Relaxed structures: I-43d Cu15Si4(110) on R-3c PrAlO3(10-14)

2 cells of Cu15Si4(110) on 3 of PrAlO3(10-14), with [001] along [3-2-1-1]; the film is strained by −3.7% and −4.0% in the plane and +4.5% along its normal. The learned potential PET-MAD placed the film on the substrate, for up to three pairs of terminations. DFT then relaxed up to 6 Å on each side of the interface, with the rest of the substrate held and the rest of the film rigid, and the same atoms of each slab alone.

The interface (42 Al, 120 Cu, 126 O, 42 Pr and 32 Si atoms), relaxed in r2SCAN+rVV10:
362
Lattice="5.3346 7.5216 0 -10.6693 7.5216 0 0 0 46.08" pbc="T T F"
O -3.661 3.665 6.684
O 1.674 3.665 6.684
O -7.012 7.427 6.686
O -1.678 7.427 6.686
O 3.657 7.427 6.686
O -3.661 11.187 6.684
Pr -2.66 5.529 7.64
Pr 2.675 5.529 7.64
Pr -8.011 9.287 7.64
Pr -2.676 9.287 7.64
Pr 2.658 9.287 7.64
Pr -2.659 13.05 7.64
O 0.041 1.766 7.655
O -5.375 5.529 7.653
O -0.04 5.529 7.653
O -5.293 9.288 7.655
O 0.041 9.288 7.655
O -5.375 13.051 7.653
Al -5.123 3.655 7.779
Al 0.211 3.655 7.779
Al -5.547 7.415 7.78
Al -0.212 7.415 7.78
Al 5.122 7.415 7.78
Al -5.123 11.177 7.779
O -1.434 3.612 8.798
O -9.237 7.373 8.803
O -3.902 7.373 8.803
O 1.432 7.373 8.803
O -6.769 11.134 8.798
O -1.434 11.134 8.798
O -4.144 3.704 9.289
O 1.191 3.704 9.289
O -6.528 7.465 9.29
O -1.194 7.465 9.29
O 4.141 7.465 9.29
O -4.144 11.226 9.289
Pr 0.009 1.772 10.396
Al -2.663 3.659 10.38
Pr -5.345 5.533 10.396
O -2.569 5.539 10.376
Pr -0.01 5.533 10.396
O 2.765 5.539 10.376
Al -8.008 7.421 10.382
Al -2.673 7.421 10.382
Al 2.661 7.421 10.382
O -8.099 9.301 10.376
Pr -5.325 9.294 10.396
O -2.764 9.301 10.376
Pr 0.009 9.294 10.396
O 2.57 9.301 10.376
Al -7.997 11.181 10.38
Al -2.663 11.181 10.38
Pr -5.345 13.055 10.396
O -2.569 13.061 10.376
O -1.211 3.567 11.59
O -9.458 7.328 11.591
O -4.124 7.328 11.591
O 1.211 7.328 11.591
O -6.546 11.089 11.59
O -1.211 11.089 11.59
O -3.872 3.768 11.87
O 1.462 3.768 11.87
O -6.798 7.529 11.87
O -1.463 7.529 11.87
O 3.872 7.529 11.87
O -3.872 11.29 11.87
O 0.22 1.789 13.062
Al 0 3.67 13.062
O -5.555 5.55 13.062
Pr -2.667 5.55 13.062
O -0.22 5.55 13.062
Pr 2.667 5.55 13.062
Al -5.335 7.43 13.062
Al 0 7.431 13.062
Pr -8.002 9.311 13.062
O -5.114 9.311 13.062
Pr -2.667 9.311 13.062
O 0.22 9.311 13.062
Pr 2.667 9.311 13.062
Al -5.335 11.191 13.062
Al 0 11.191 13.062
O -5.555 13.072 13.062
Pr -2.667 13.072 13.062
Al -5.335 14.952 13.062
O -1.444 3.525 14.278
O -9.226 7.286 14.278
O -3.891 7.286 14.278
O 1.444 7.286 14.278
O -6.778 11.046 14.278
O -1.444 11.046 14.278
O -4.111 3.837 14.497
O 1.224 3.837 14.497
O -6.558 7.598 14.497
O -1.223 7.598 14.497
O 4.111 7.598 14.497
O -4.111 11.359 14.497
Pr 0 1.812 15.713
Al -2.667 3.692 15.713
O -7.782 5.573 15.713
Pr -5.335 5.573 15.713
O -2.447 5.573 15.713
Pr 0 5.573 15.713
O 2.888 5.573 15.713
Al -8.002 7.453 15.713
Al -2.667 7.453 15.713
Al 2.667 7.453 15.713
O -8.222 9.334 15.713
Pr -5.335 9.334 15.713
O -2.888 9.334 15.713
Pr 0 9.334 15.713
O 2.447 9.334 15.713
Al -8.002 11.214 15.713
Al -2.667 11.214 15.713
Pr -5.335 13.095 15.713
O -1.224 3.548 16.929
O -9.446 7.308 16.929
O -4.111 7.308 16.929
O 1.224 7.308 16.929
O -6.558 11.069 16.929
O -1.224 11.069 16.929
O -3.891 3.86 17.148
O 1.444 3.86 17.148
O -6.779 7.621 17.148
O -1.444 7.621 17.148
O 3.891 7.621 17.148
O -3.891 11.382 17.148
O 0.22 1.835 18.364
Al 0 3.715 18.364
O -5.555 5.596 18.364
Pr -2.667 5.596 18.364
O -0.22 5.596 18.364
Pr 2.667 5.596 18.364
Al -5.335 7.476 18.364
Al 0 7.476 18.364
Pr -8.002 9.357 18.364
O -5.114 9.357 18.364
Pr -2.667 9.357 18.364
O 0.22 9.357 18.364
Pr 2.667 9.357 18.364
Al -5.335 11.237 18.364
Al 0 11.237 18.364
O -5.555 13.117 18.364
Pr -2.667 13.117 18.364
Al -5.335 14.998 18.364
O -1.479 3.606 19.541
O -9.175 7.368 19.528
O -3.848 7.351 19.543
O 1.486 7.354 19.538
O -6.814 11.142 19.538
O -1.493 11.132 19.531
O -1.191 7.594 19.847
O -4.146 3.852 19.861
O 1.201 3.854 19.855
O -6.515 7.59 19.863
O 4.151 7.607 19.857
O -4.146 11.364 19.857
Pr 0.037 1.882 20.968
Al -2.662 3.718 21.039
Pr -5.362 5.637 21.028
Pr -0.019 5.635 21.009
Al -7.998 7.504 21.046
Al -2.679 7.494 21.026
Al 2.666 7.517 21.024
O -8.097 9.385 21.002
Pr -5.324 9.382 21.035
O -2.813 9.374 21.017
Pr 0.019 9.373 21.013
O 2.516 9.376 21.008
Al -7.973 11.251 21.025
Al -2.658 11.256 21.032
Pr -5.308 13.152 21.008
O -7.89 5.621 21.056
O -2.519 5.604 21.06
O 2.828 5.628 21.056
O -1.151 3.605 22.125
O -4.175 7.437 22.14
O 1.181 7.426 22.114
O -9.536 7.534 22.066
O -6.493 11.206 22.147
O -1.145 11.176 22.094
O -3.818 3.783 22.633
O 1.499 3.756 22.622
O -6.832 7.549 22.627
O -1.47 7.577 22.573
O 3.86 7.676 22.649
O -3.832 11.33 22.618
Al -0.132 3.763 23.613
O -5.392 5.589 23.632
O -0.06 5.616 23.579
Pr 2.729 5.635 23.628
Al -10.504 7.542 23.573
Al 0.138 7.483 23.613
O -5.284 9.395 23.637
O 0.151 9.374 23.637
Al -0.131 11.23 23.59
Al -5.42 11.304 23.646
O -5.395 13.214 23.57
Pr -2.648 5.661 23.694
Al -5.221 7.48 23.686
Pr -2.734 9.355 23.699
Pr -7.907 9.444 23.768
Pr 2.645 9.414 23.805
Pr -2.628 13.118 23.825
O 0.077 1.913 23.928
O -9.071 7.493 24.614
O -1.615 3.785 24.698
O 1.623 7.43 24.716
O -3.707 7.451 24.701
O -1.553 11.157 24.685
O -6.857 11.386 24.753
Cu 0.554 2.27 26.094
Cu -8.122 7.866 26.229
Cu -0.492 8.207 26.195
Cu 1.635 6.318 26.362
Cu -2.677 7.227 26.42
Cu -2.049 10.282 26.357
Cu -6.271 6.347 26.506
Cu -1.437 4.075 26.579
Cu -4.219 11.488 26.552
Cu -6.975 12.229 26.551
Cu -4.306 4.874 26.814
Cu -5.983 8.679 26.848
Cu -10.275 7.549 27.23
Si -0.529 6.165 27.316
Cu 1.781 8.52 27.279
Cu -7.961 10.068 27.273
Cu 0.143 10.22 27.384
Cu 1.025 4.296 27.482
Si -3.14 13.419 27.492
Cu -1.276 1.713 27.637
Cu -3.798 9.229 27.637
Si 3.536 6.858 27.718
Cu -1.357 11.969 27.898
Si -4.514 6.966 27.967
Si -3.093 3.198 28.107
Si -5.826 10.668 28.111
Cu -2.508 5.594 28.341
Cu -5.282 12.985 28.4
Si 0.795 2.192 28.685
Cu -8.269 8.021 28.685
Cu -0.272 8.075 28.721
Si -1.812 9.779 28.728
Cu 1.468 6.443 28.858
Cu -0.948 3.85 28.965
Cu 3.195 4.736 29.017
Cu -3.59 11.39 28.994
Cu -6.523 6.438 29.129
Cu -4.606 4.838 29.297
Cu -5.461 8.729 29.426
Cu -2.764 7.694 29.47
Cu 5.069 7.637 29.617
Cu 2.619 8.734 29.574
Cu -7.618 10.009 29.882
Cu 0.438 10.033 29.918
Cu -0.637 6.115 30.04
Cu -3.371 13.625 30.089
Cu 1.12 4.064 30.207
Cu -1.532 11.519 30.335
Cu -5.516 10.956 30.539
Cu -2.808 3.443 30.581
Cu 3.051 6.663 30.711
Cu -3.409 9.696 30.739
Cu -0.691 2.226 30.792
Cu -4.836 6.819 30.778
Si -7.106 7.835 31.006
Si 0.897 7.818 30.993
Cu -9.247 8.73 31.091
Cu -1.242 8.771 31.124
Cu -2.78 5.75 31.167
Cu -5.496 13.247 31.235
Si -7.529 11.893 31.549
Si -4.849 4.399 31.629
Si -0.845 4.393 31.683
Si -3.529 11.877 31.697
Cu -6.815 5.736 32.025
Cu 1.187 5.736 32.025
Cu -5.227 8.784 32.132
Cu 2.775 8.784 32.132
Si -3.104 7.819 32.294
Si 4.898 7.82 32.294
Cu -8.918 6.73 32.512
Cu -0.916 6.73 32.512
Cu -7.384 9.742 32.493
Cu 0.618 9.742 32.493
Cu 1.184 3.442 32.716
Cu -1.484 10.964 32.716
Cu -2.84 4.027 33.009
Cu -5.508 11.549 33.009
Cu -4.677 6.154 33.184
Cu 3.325 6.154 33.184
Cu -0.904 2.472 33.406
Cu -3.571 9.994 33.406
Cu -6.833 7.673 33.63
Cu 1.169 7.673 33.63
Cu -9.456 8.693 33.805
Cu -1.454 8.693 33.805
Cu -0.681 4.76 34.101
Cu -3.348 12.282 34.101
Cu -4.861 3.905 34.299
Cu -2.522 6.336 34.269
Cu -7.528 11.427 34.299
Cu -5.189 13.858 34.269
Si -3.086 2.186 34.494
Si -5.753 9.707 34.494
Cu -4.135 8.043 34.658
Cu 3.867 8.043 34.658
Cu -6.532 5.527 34.778
Cu 1.47 5.527 34.778
Si 0.879 3.155 35.061
Si -1.788 10.677 35.061
Si -8.442 6.925 35.255
Si -0.44 6.925 35.255
Cu -7.821 9.288 35.445
Cu 0.181 9.288 35.445
Cu -2.767 4.271 35.62
Cu -5.434 11.793 35.62
Si -4.446 5.923 35.753
Si 3.556 5.923 35.753
Cu -1.149 2.572 36.069
Cu -6.232 7.634 36.059
Cu 1.77 7.634 36.059
Cu -3.817 10.094 36.069
Cu -9.896 8.603 36.35
Cu -1.894 8.603 36.35
Cu -0.089 4.876 36.572
Cu -2.756 12.398 36.572
Cu 2.377 3.843 36.708
Cu -0.29 11.365 36.708
Cu -2.187 6.27 36.802
Cu -4.854 13.791 36.802
Cu -6.057 9.906 37.054
Cu 1.945 9.906 37.054
Cu -4.117 7.837 37.164
Cu 3.885 7.837 37.164
Cu -5.987 6.009 37.829
Cu 2.015 6.009 37.829
Cu -8.162 7.129 37.809
Cu -0.16 7.129 37.809
Cu -3.841 4.934 37.929
Cu -6.508 12.456 37.929
Cu 0.417 2.893 38.069
Si -1.724 3.94 38.092
Cu -2.25 10.415 38.069
Si -4.392 11.461 38.092
Cu -8.147 9.413 38.461
Cu -0.145 9.413 38.461
Si -10.2 8.1 38.739
Si -2.198 8.1 38.739
Si -6.185 8.173 38.743
Si 1.817 8.173 38.743
Cu -1.516 1.829 39.123
Cu 0.197 5.05 39.132
Cu -4.183 9.35 39.123
Cu -2.471 12.571 39.132
Si -5.677 4.114 39.237
Si 2.325 4.114 39.237
Cu -2.051 5.886 39.337
Cu -4.718 13.408 39.337
Cu -3.579 3.061 39.448
Cu -4.267 6.891 39.413
Cu 3.735 6.891 39.413
Cu -6.246 10.583 39.448

The strained slab of I-43d Cu15Si4(110) alone (120 Cu and 32 Si atoms), relaxed in r2SCAN+rVV10:
152
Lattice="5.3346 7.5216 0 -10.6693 7.5216 0 0 0 26.88" pbc="T T F"
Cu -8.076 8.046 6.69
Cu -0.08 8.045 6.692
Cu 0.76 2.342 6.883
Cu -1.908 9.857 6.888
Cu -6.25 6.323 7.04
Cu 1.749 6.317 7.034
Cu -1.133 3.991 7.33
Cu -3.797 11.508 7.331
Cu -4.388 4.791 7.464
Cu -7.059 12.307 7.46
Cu -5.951 8.611 7.658
Cu 2.04 8.6 7.674
Cu -10.165 7.629 7.766
Cu -2.174 7.618 7.753
Si -8.356 6.093 8.002
Si -0.354 6.094 8.002
Cu -7.81 10.104 7.96
Cu 0.192 10.107 7.959
Cu 1.203 4.313 8.298
Cu -1.464 11.836 8.294
Cu -1.105 1.778 8.353
Si -4.386 6.956 8.38
Si 3.621 6.954 8.365
Cu -3.769 9.299 8.364
Si -3.024 3.209 8.709
Si -5.692 10.732 8.71
Cu -2.452 5.526 8.911
Cu -5.121 13.048 8.9
Cu -8.133 8.066 9.329
Cu -0.141 8.066 9.328
Si 0.916 2.21 9.486
Si -1.749 9.737 9.487
Cu -6.419 6.41 9.625
Cu 1.587 6.42 9.617
Cu -0.872 3.881 9.746
Cu -3.539 11.409 9.748
Cu -4.549 4.858 9.906
Cu -7.215 12.385 9.904
Cu -5.401 8.72 10.107
Cu 2.612 8.723 10.112
Cu -0.144 0.12 10.199
Cu -2.803 7.644 10.197
Cu -7.535 10.049 10.534
Cu 0.47 10.044 10.534
Cu -8.597 6.156 10.702
Cu -0.588 6.151 10.701
Cu 1.225 4.087 10.921
Cu -1.442 11.607 10.925
Cu -2.775 3.422 11.225
Cu -5.443 10.941 11.226
Cu -4.841 6.779 11.446
Cu 3.158 6.777 11.449
Cu -0.653 2.182 11.457
Cu -3.323 9.702 11.453
Si -7.036 7.836 11.655
Si 0.966 7.836 11.653
Cu -2.733 5.744 11.848
Cu -9.174 8.747 11.77
Cu -1.172 8.75 11.772
Cu -5.402 13.264 11.85
Si -4.783 4.4 12.257
Si -0.79 4.389 12.329
Si -7.451 11.921 12.255
Si -3.457 11.911 12.329
Cu -6.758 5.746 12.687
Cu 1.244 5.746 12.687
Cu -5.17 8.794 12.795
Cu 2.832 8.794 12.795
Si -0.38 0.308 12.957
Si -3.047 7.83 12.957
Cu -8.86 6.74 13.175
Cu -0.858 6.74 13.175
Cu -7.327 9.753 13.155
Cu 0.675 9.753 13.155
Cu 1.241 3.452 13.378
Cu -1.426 10.974 13.378
Cu -2.783 4.037 13.671
Cu -5.45 11.559 13.671
Cu -4.619 6.164 13.847
Cu 3.383 6.164 13.847
Cu -0.847 2.482 14.069
Cu -3.514 10.004 14.069
Cu -6.776 7.683 14.292
Cu 1.226 7.683 14.292
Cu -9.399 8.703 14.468
Cu -1.397 8.703 14.468
Cu -0.624 4.77 14.763
Cu -3.291 12.292 14.763
Cu -2.465 6.346 14.931
Cu -5.132 13.868 14.931
Cu -4.803 3.916 14.962
Cu -7.47 11.437 14.962
Si -3.028 2.196 15.157
Si -5.695 9.717 15.157
Cu -4.077 8.053 15.32
Cu 3.925 8.053 15.32
Cu -6.474 5.537 15.441
Cu 1.528 5.537 15.441
Si 0.936 3.165 15.723
Si -1.731 10.687 15.723
Si -8.385 6.935 15.918
Si -0.383 6.935 15.918
Cu -7.764 9.298 16.108
Cu 0.238 9.298 16.108
Cu -2.709 4.281 16.283
Cu -5.377 11.803 16.283
Si -4.389 5.934 16.415
Si 3.613 5.934 16.415
Cu -1.092 2.583 16.731
Cu -6.175 7.644 16.721
Cu 1.827 7.644 16.721
Cu -3.76 10.104 16.731
Cu -9.839 8.613 17.013
Cu -1.837 8.613 17.013
Cu -0.031 4.886 17.235
Cu -2.699 12.408 17.235
Cu 2.434 3.853 17.37
Cu -0.233 11.375 17.37
Cu -2.129 6.28 17.464
Cu -4.797 13.801 17.464
Cu -3.332 2.395 17.716
Cu -5.999 9.916 17.716
Cu -4.06 7.847 17.826
Cu 3.942 7.847 17.826
Cu -5.93 6.019 18.492
Cu 2.072 6.019 18.492
Cu -8.104 7.139 18.472
Cu -0.102 7.139 18.472
Cu -3.783 4.944 18.591
Cu -6.45 12.466 18.591
Cu 0.474 2.903 18.732
Cu -2.193 10.425 18.732
Si -1.667 3.95 18.755
Si -4.334 11.472 18.755
Cu -8.089 9.423 19.124
Cu -0.087 9.423 19.124
Si -10.143 8.11 19.401
Si -2.141 8.11 19.401
Si -6.127 8.183 19.405
Si 1.875 8.183 19.405
Cu -1.458 1.839 19.786
Cu 0.254 5.06 19.794
Cu -4.126 9.36 19.786
Cu -2.413 12.581 19.794
Si -5.62 4.124 19.9
Si 2.382 4.124 19.9
Cu -1.993 5.896 19.999
Cu -4.661 13.418 19.999
Cu -3.522 3.071 20.11
Cu -4.21 6.901 20.075
Cu 3.792 6.901 20.075
Cu -6.189 10.593 20.11

The interface (42 Al, 120 Cu, 126 O, 42 Pr and 32 Si atoms), relaxed in r2SCAN+rVV10:
362
Lattice="5.3346 7.5216 0 -10.6693 7.5216 0 0 0 48" pbc="T T F"
O -3.661 3.665 7.437
O 1.674 3.665 7.437
O -7.012 7.427 7.439
O -1.678 7.427 7.439
O 3.657 7.427 7.439
O -3.661 11.187 7.437
O 0.041 1.766 8.408
O -5.375 5.529 8.406
Pr -2.66 5.529 8.393
O -0.04 5.529 8.406
Pr 2.675 5.529 8.393
Pr -8.011 9.287 8.393
O -5.293 9.288 8.408
Pr -2.676 9.287 8.393
O 0.041 9.288 8.408
Pr 2.658 9.287 8.393
O -5.375 13.051 8.406
Pr -2.659 13.05 8.393
Al -5.123 3.655 8.532
Al 0.211 3.655 8.532
Al -5.547 7.415 8.533
Al -0.212 7.415 8.533
Al 5.122 7.415 8.533
Al -5.123 11.177 8.532
O -1.434 3.612 9.551
O -9.237 7.373 9.556
O -3.902 7.373 9.556
O 1.432 7.373 9.556
O -6.769 11.134 9.551
O -1.434 11.134 9.551
O -4.144 3.704 10.042
O 1.191 3.704 10.042
O -6.528 7.465 10.043
O -1.194 7.465 10.043
O 4.141 7.465 10.043
O -4.144 11.226 10.042
Pr 0.009 1.772 11.149
Al -2.663 3.659 11.133
Pr -5.345 5.533 11.149
O -2.569 5.539 11.129
Pr -0.01 5.533 11.149
O 2.765 5.539 11.129
Al -8.008 7.421 11.135
Al -2.673 7.421 11.135
Al 2.661 7.421 11.135
O -8.099 9.301 11.129
Pr -5.325 9.294 11.149
O -2.764 9.301 11.129
Pr 0.009 9.294 11.149
O 2.57 9.301 11.129
Al -7.997 11.181 11.133
Al -2.663 11.181 11.133
Pr -5.345 13.055 11.149
O -2.569 13.061 11.129
O -1.211 3.567 12.343
O -9.458 7.328 12.344
O -4.124 7.328 12.344
O 1.211 7.328 12.344
O -6.546 11.089 12.343
O -1.211 11.089 12.343
O -3.872 3.768 12.623
O 1.462 3.768 12.623
O -6.798 7.529 12.623
O -1.463 7.529 12.623
O 3.872 7.529 12.623
O -3.872 11.29 12.623
O 0.22 1.789 13.815
Al 0 3.67 13.815
O -5.555 5.55 13.815
Pr -2.667 5.55 13.815
O -0.22 5.55 13.815
Pr 2.667 5.55 13.815
Al -5.335 7.43 13.815
Al 0 7.431 13.815
Pr -8.002 9.311 13.815
O -5.114 9.311 13.815
Pr -2.667 9.311 13.815
O 0.22 9.311 13.815
Pr 2.667 9.311 13.815
Al -5.335 11.191 13.815
Al 0 11.191 13.815
O -5.555 13.072 13.815
Pr -2.667 13.072 13.815
Al -5.335 14.952 13.815
O -1.444 3.525 15.031
O -9.226 7.286 15.031
O -3.891 7.286 15.031
O 1.444 7.286 15.031
O -6.778 11.046 15.031
O -1.444 11.046 15.031
O -4.111 3.837 15.25
O 1.224 3.837 15.25
O -6.558 7.598 15.25
O -1.223 7.598 15.25
O 4.111 7.598 15.25
O -4.111 11.359 15.25
Pr 0 1.812 16.466
Al -2.667 3.692 16.466
O -7.782 5.573 16.466
Pr -5.335 5.573 16.466
O -2.447 5.573 16.466
Pr 0 5.573 16.466
O 2.888 5.573 16.466
Al -8.002 7.453 16.466
Al -2.667 7.453 16.466
Al 2.667 7.453 16.466
O -8.222 9.334 16.466
Pr -5.335 9.334 16.466
O -2.888 9.334 16.466
Pr 0 9.334 16.466
O 2.447 9.334 16.466
Al -8.002 11.214 16.466
Al -2.667 11.214 16.466
Pr -5.335 13.095 16.466
O -1.224 3.548 17.682
O -9.446 7.308 17.682
O -4.111 7.308 17.682
O 1.224 7.308 17.682
O -6.558 11.069 17.682
O -1.224 11.069 17.682
O -3.891 3.86 17.901
O 1.444 3.86 17.901
O -6.779 7.621 17.901
O -1.444 7.621 17.901
O 3.891 7.621 17.901
O -3.891 11.382 17.901
O 0.22 1.835 19.117
Al 0 3.715 19.117
O -5.555 5.596 19.117
Pr -2.667 5.596 19.117
O -0.22 5.596 19.117
Pr 2.667 5.596 19.117
Al -5.335 7.476 19.117
Al 0 7.476 19.117
Pr -8.002 9.357 19.117
O -5.114 9.357 19.117
Pr -2.667 9.357 19.117
O 0.22 9.357 19.117
Pr 2.667 9.357 19.117
Al -5.335 11.237 19.117
Al 0 11.237 19.117
O -5.555 13.117 19.117
Pr -2.667 13.117 19.117
Al -5.335 14.998 19.117
O -1.484 3.609 20.296
O -9.176 7.365 20.271
O -3.858 7.362 20.301
O 1.487 7.362 20.291
O -6.822 11.127 20.291
O -1.494 11.136 20.285
O 1.183 3.846 20.617
O -4.147 3.853 20.606
O -6.526 7.6 20.616
O -1.19 7.603 20.61
O 4.144 7.604 20.609
O -4.158 11.361 20.627
Pr 0.004 1.884 21.753
Al -2.664 3.754 21.77
O -7.89 5.614 21.807
Pr -5.368 5.618 21.763
O -2.524 5.631 21.799
Pr 0.005 5.648 21.779
O 2.798 5.611 21.797
Al -8.028 7.497 21.779
Al -2.676 7.508 21.785
Al 2.653 7.487 21.789
O -8.149 9.383 21.784
Pr -5.311 9.38 21.759
O -2.813 9.377 21.768
Pr 0.001 9.382 21.769
O 2.534 9.388 21.779
Al -7.993 11.259 21.788
Al -2.667 11.25 21.793
Pr -5.366 13.149 21.767
O -9.555 7.46 22.812
O -1.167 11.187 22.848
O -1.191 3.696 22.906
O -4.16 7.434 22.901
O 1.144 7.462 22.866
O -6.487 11.161 22.869
O 1.512 3.817 23.392
O -3.84 3.851 23.357
O -6.858 7.583 23.369
O -1.516 7.591 23.382
O 3.83 7.561 23.356
O -3.834 11.284 23.437
O -5.457 5.633 24.347
O -0.075 5.642 24.334
Al -10.562 7.522 24.31
Al -5.25 7.473 24.326
O 0.08 9.42 24.344
Al -0.139 11.274 24.341
Pr -2.688 1.906 24.383
O 0.025 1.908 24.384
Al -0.106 3.77 24.364
Pr -2.611 5.653 24.438
Al 0.13 7.537 24.421
Al -5.48 11.252 24.365
O -5.402 13.148 24.386
O -5.261 9.346 24.479
Pr -8.035 9.423 24.478
Pr -2.67 13.152 24.538
Pr 2.695 5.648 24.595
Pr -2.656 9.385 24.58
O -9.101 7.55 25.332
O 1.676 7.566 25.399
O -1.567 11.251 25.449
O -1.576 3.786 25.535
O -3.85 7.346 25.534
O -6.909 11.239 25.477
Cu 2.575 8.243 27.07
Si -2.142 3.52 27.169
Cu -9.298 7.848 27.209
Cu -1.203 8.007 27.171
Cu -5.352 8.874 27.194
Si -3.522 7.289 27.252
Cu 1.032 10.17 27.299
Cu -7.13 10.556 27.315
Cu -0.921 11.802 27.253
Si 0.366 6.327 27.427
Cu 1.617 4.479 27.499
Cu -0.537 1.819 27.606
Si -7.54 6.187 27.651
Cu -3.006 9.539 27.744
Si 4.397 7.029 27.878
Cu -3.974 4.92 28.003
Cu -1.835 5.814 28.145
Si -4.903 10.935 28.116
Cu -4.402 13.196 28.24
Si 1.582 2.377 28.528
Cu -5.467 6.756 28.473
Cu -7.316 8.332 28.566
Cu -0.419 3.977 28.755
Cu 0.655 8.272 28.777
Si -0.963 9.943 28.762
Cu 2.283 6.517 28.871
Cu -2.752 11.654 28.975
Cu -6.56 12.486 28.992
Cu 3.183 8.998 29.354
Cu -9.964 7.826 29.505
Cu -4.585 8.933 29.527
Cu -2.026 7.817 29.596
Cu -5.84 4.659 29.806
Cu -6.769 10.264 29.818
Cu 1.144 10.397 29.844
Cu 0.066 6.204 29.906
Cu -7.735 6.393 30.015
Cu 1.848 4.206 30.056
Cu -4.663 11.154 30.524
Cu 0.052 2.384 30.57
Cu -2.057 3.589 30.552
Cu -4.172 6.822 30.589
Cu 3.945 6.981 30.586
Cu -2.536 9.945 30.702
Si -6.277 8.047 30.914
Si 1.707 8.032 30.951
Cu -8.427 9.016 31.02
Cu -2.025 5.914 31.129
Cu -0.405 8.972 31.079
Cu -4.649 13.463 31.118
Si -6.722 12.131 31.437
Si -4.041 4.606 31.461
Si -0.054 4.541 31.582
Si -2.689 12.126 31.577
Cu 2.015 5.92 31.837
Cu -1.734 1.461 32.032
Cu -6.015 5.918 31.969
Cu -4.393 8.933 32.064
Si -10.287 8.029 32.159
Si -2.286 7.998 32.172
Cu -8.112 6.948 32.406
Cu -0.095 6.906 32.388
Cu -6.53 9.98 32.377
Cu 1.465 9.979 32.403
Cu -0.679 11.128 32.506
Cu 2.002 3.642 32.574
Cu -2.034 4.247 32.897
Cu -4.701 11.768 32.897
Cu -3.87 6.374 33.073
Cu 4.132 6.374 33.073
Cu -0.098 2.692 33.295
Cu -2.765 10.214 33.295
Cu -6.027 7.893 33.518
Cu 1.975 7.893 33.518
Cu -8.65 8.912 33.693
Cu -0.648 8.912 33.693
Cu 0.125 4.98 33.989
Cu -2.542 12.501 33.989
Cu -4.065 4.098 34.19
Cu -1.73 6.547 34.208
Cu -6.733 11.62 34.19
Cu -4.398 14.069 34.208
Si -2.309 2.404 34.409
Si -4.977 9.925 34.409
Cu -0.689 0.731 34.573
Cu -3.357 8.253 34.573
Cu -5.709 5.741 34.679
Cu 2.293 5.741 34.679
Si 1.69 3.381 35.018
Si -0.977 10.903 35.018
Si -7.645 7.142 35.118
Si 0.357 7.142 35.118
Cu -7.05 9.505 35.474
Cu 0.952 9.505 35.474
Cu -2.045 4.472 35.562
Cu -4.712 11.994 35.562
Si -3.637 6.171 35.691
Si 4.365 6.171 35.691
Cu -0.428 2.769 35.913
Cu -5.37 7.878 35.902
Cu 2.632 7.878 35.902
Cu -3.095 10.29 35.913
Cu -9.225 8.734 36.148
Cu -1.223 8.734 36.148
Cu -7.285 5.174 36.431
Cu 0.717 5.174 36.431
Cu -4.704 4.127 36.627
Cu -7.372 11.649 36.627
Cu -1.391 6.455 36.786
Cu -4.058 13.976 36.786
Cu -2.567 2.564 37.102
Cu -5.235 10.086 37.102
Cu -3.359 7.982 37.238
Cu 4.643 7.982 37.238
Cu -7.295 7.51 37.434
Cu 0.707 7.51 37.434
Cu 1.246 3.174 37.617
Cu -1.421 10.695 37.617
Cu -5.222 6.248 37.696
Cu 2.78 6.248 37.696
Si -0.948 4.278 37.857
Si -3.615 11.8 37.857
Cu -3.063 5.24 37.988
Cu -5.731 12.762 37.988
Cu -7.35 9.713 38.397
Cu 0.652 9.713 38.397
Si -9.359 8.422 38.613
Si -1.357 8.423 38.613
Cu -0.684 2.221 38.926
Si -5.349 8.377 38.886
Si 2.653 8.377 38.886
Cu -3.352 9.743 38.926
Cu -7.063 5.258 39.059
Cu 0.939 5.258 39.059
Si -4.88 4.355 39.286
Si -7.547 11.877 39.286
Cu -1.25 6.226 39.353
Cu -3.918 13.747 39.353
Cu -2.808 3.176 39.524
Cu -5.476 10.698 39.524
Cu -3.266 7.491 39.714
Cu 4.736 7.491 39.714
Cu -7.404 7.679 39.865
Cu 0.598 7.679 39.865
Cu 1.422 2.901 40.009
Cu -1.246 10.422 40.009
Cu -5.329 6.43 40.281
Cu 2.673 6.43 40.281
Cu -0.768 4.141 40.403
Cu -3.435 11.662 40.403
Cu -3.126 5.276 40.602
Cu -5.794 12.798 40.602
